Relaxed structures: P2/c NiWO4(120) on Pnna GeAsSe(001)

1 cell of NiWO4(120) on 1 of GeAsSe(001), with [001] along [100]; the film is strained by +4.1% and −4.9% in the plane and +1.1% along its normal. The learned potential PET-MAD placed the film on the substrate, for up to three pairs of terminations. DFT then relaxed up to 6 Å on each side of the interface, with the rest of the substrate held and the rest of the film rigid, and the same atoms of each slab alone.

The interface (16 As, 16 Ge, 16 Ni, 64 O, 16 Se and 16 W atoms), relaxed in r2SCAN+rVV10:
144
Lattice="5.0911 0 0 0 10.1889 0 0 0 57.6" pbc="T T F"
Se 4.739 1.583 7.168
Se 2.9 8.609 7.166
As 2.148 4.232 7.444
As 0.402 5.965 7.442
Ge 3.823 0 8.65
Ge 1.03 2.556 8.842
Ge 1.521 7.64 8.844
Ge 3.821 5.096 9.046
As 2.145 0.879 10.242
As 0.406 9.315 10.248
Se 4.718 3.491 10.522
Se 2.925 6.698 10.521
Se 2.181 3.502 13.145
Se 0.365 6.687 13.145
As 4.691 0.873 13.38
As 2.945 9.316 13.38
Ge 1.273 5.094 14.63
Ge 3.595 2.547 14.806
Ge 4.041 7.642 14.806
Ge 1.273 0 14.982
As 4.691 4.222 16.232
As 2.945 5.967 16.232
Se 2.181 1.592 16.467
Se 0.365 8.597 16.467
Se 4.726 1.592 19.066
Se 2.91 8.597 19.066
As 2.146 4.222 19.301
As 0.4 5.967 19.301
Ge 3.818 0 20.552
Ge 1.05 2.547 20.728
Ge 1.496 7.642 20.728
Ge 3.818 5.094 20.903
As 2.146 0.873 22.154
As 0.4 9.316 22.154
Se 4.726 3.502 22.389
Se 2.91 6.687 22.389
Se 0.354 6.619 25.013
Se 2.155 3.361 25.169
As 2.965 9.316 25.282
As 4.702 0.875 25.359
Ge 1.236 5.052 26.544
Ge 4.032 7.594 26.665
Ge 3.614 2.503 26.85
Ge 1.284 10.103 26.904
As 2.905 5.973 28.113
As 4.665 4.255 28.21
Se 0.34 8.528 28.351
Se 2.118 1.497 28.476
O 3.011 8.699 30.312
O 4.48 1.8 30.488
Ni 3.168 0.401 30.689
O 2.295 5.962 31.254
W 2.32 7.698 31.621
O 1.011 3.634 31.746
O 0.672 8.308 31.789
O 1.675 1.003 31.888
W 0.14 2.157 32.07
Ni 2.644 4.478 32.523
O 4.084 0.351 32.769
O 3.587 2.747 32.927
O 4.359 5.348 33.004
O 3.31 7.926 33.104
Ni 5.045 8.905 33.507
W 2.602 1.107 33.825
O 0.996 2.08 34.021
O 1.785 9.735 34.189
O 1.705 4.722 34.302
O 0.83 7.266 34.267
W 0.077 5.624 34.526
Ni 2.567 8.049 34.974
O 3.439 1.438 35.375
O 4.265 4.076 35.441
O 3.547 6.382 35.447
O 4.339 9.053 35.38
Ni 0.111 2.395 35.893
W 2.654 4.832 36.324
O 1.039 5.732 36.515
O 1.837 3.242 36.609
O 0.903 0.684 36.652
O 1.695 8.382 36.745
W 0.088 9.304 36.937
Ni 2.62 1.505 37.36
O 4.382 2.54 37.779
O 3.553 10.023 37.833
O 3.453 5.071 37.907
O 4.279 7.779 37.851
Ni 0.123 6.108 38.326
W 2.654 8.498 38.75
O 1.045 9.418 38.938
O 1.842 6.928 39.031
O 0.908 4.37 39.074
O 1.701 1.879 39.168
W 0.093 2.801 39.359
Ni 2.626 5.191 39.782
O 4.388 6.226 40.201
O 4.285 1.276 40.274
O 3.559 3.52 40.256
O 3.458 8.757 40.33
Ni 0.129 9.794 40.749
W 2.66 1.996 41.172
O 1.051 2.915 41.361
O 1.848 0.425 41.454
O 0.914 8.056 41.497
O 1.707 5.565 41.591
W 0.099 6.487 41.782
Ni 2.632 8.877 42.205
O 4.394 9.912 42.624
O 4.291 4.962 42.696
O 3.564 7.206 42.678
O 3.464 2.254 42.752
Ni 0.134 3.292 43.172
W 2.666 5.682 43.595
O 1.056 6.601 43.784
O 0.92 1.553 43.92
O 1.854 4.111 43.877
O 1.713 9.251 44.014
W 0.105 10.173 44.205
Ni 2.624 2.393 44.702
O 3.614 0.74 45.113
O 4.304 8.642 45.121
O 4.426 3.373 45.218
O 3.463 5.946 45.166
Ni 0.188 6.985 45.572
W 2.689 9.389 46.033
O 1.075 0.115 46.238
O 1.952 7.76 46.28
O 0.934 5.268 46.429
O 1.742 2.733 46.608
W 0.149 3.696 46.758
Ni 2.764 6.128 47.148
O 4.557 7.137 47.547
O 3.454 9.692 47.564
O 4.269 2.12 47.738
O 3.77 4.491 47.823
Ni 0.145 0.372 48.043
W 2.626 2.704 48.605
O 1.133 3.868 48.744
O 1.788 1.216 48.919
O 2.002 6.829 48.868
W 0.351 7.407 49.084
O 0.33 9.133 49.444
Ni 4.658 4.519 49.723
O 3.381 3.135 50.157
O 4.731 6.333 50.327

The strained slab of P2/c NiWO4(120) alone (16 Ni, 64 O and 16 W atoms), relaxed in r2SCAN+rVV10:
96
Lattice="5.0911 0 0 0 10.1889 0 0 0 33.6" pbc="T T F"
O 3.047 8.69 6.799
O 4.424 1.751 7.014
Ni 3.277 0.261 7.447
O 2.313 5.942 7.738
W 2.34 7.676 8.098
O 0.988 3.628 8.248
O 0.697 8.296 8.293
O 1.674 1.004 8.409
W 0.137 2.14 8.556
Ni 2.636 4.473 9.015
O 4.098 0.347 9.312
O 3.577 2.735 9.44
O 4.354 5.348 9.52
O 3.308 7.925 9.595
Ni 5.058 8.895 10.02
W 2.585 1.153 10.37
O 0.989 2.104 10.548
O 1.799 9.756 10.705
O 1.701 4.732 10.818
O 0.831 7.274 10.787
W 0.077 5.629 11.036
Ni 2.571 8.071 11.484
O 3.436 1.469 11.911
O 4.356 9.076 11.909
O 4.266 4.104 11.973
O 3.541 6.404 11.959
Ni 0.112 2.432 12.431
W 2.654 4.877 12.86
O 1.84 3.282 13.145
O 1.043 5.772 13.051
O 0.906 0.724 13.188
O 1.699 8.422 13.281
W 0.091 9.344 13.473
Ni 2.624 1.545 13.896
O 4.386 2.58 14.315
O 3.456 5.111 14.443
O 4.283 7.818 14.387
O 3.556 10.063 14.369
Ni 0.126 6.148 14.862
W 2.658 8.538 15.286
O 1.048 9.458 15.474
O 0.912 4.41 15.61
O 1.846 6.968 15.567
O 1.705 1.919 15.704
W 0.097 2.841 15.895
Ni 2.63 5.231 16.319
O 4.392 6.266 16.737
O 4.289 1.316 16.81
O 3.562 3.56 16.792
O 3.462 8.797 16.866
Ni 0.132 9.834 17.285
W 2.663 2.036 17.708
O 1.054 2.955 17.897
O 1.852 0.465 17.99
O 0.918 8.095 18.033
O 1.71 5.605 18.127
W 0.103 6.527 18.318
Ni 2.635 8.917 18.741
O 4.295 5.002 19.232
O 3.568 7.246 19.214
O 4.398 9.952 19.16
O 3.468 2.294 19.288
Ni 0.138 3.331 19.708
W 2.669 5.722 20.131
O 1.06 6.641 20.32
O 1.857 4.151 20.413
O 0.923 1.593 20.456
O 1.716 9.291 20.55
W 0.109 0.024 20.741
Ni 2.628 2.432 21.238
O 3.618 0.78 21.649
O 3.467 5.986 21.702
O 4.308 8.682 21.657
O 4.429 3.413 21.753
Ni 0.191 7.025 22.107
W 2.692 9.429 22.569
O 1.078 0.155 22.774
O 1.955 7.8 22.816
O 0.938 5.308 22.965
O 1.745 2.773 23.144
W 0.152 3.736 23.294
Ni 2.767 6.168 23.684
O 4.561 7.177 24.083
O 3.458 9.732 24.1
O 4.272 2.16 24.274
O 3.773 4.531 24.359
Ni 0.149 0.412 24.579
W 2.63 2.744 25.141
O 1.136 3.908 25.279
O 2.005 6.869 25.404
O 1.792 1.256 25.454
W 0.355 7.447 25.62
O 0.334 9.172 25.98
Ni 4.662 4.559 26.259
O 3.384 3.175 26.693
O 4.735 6.372 26.863
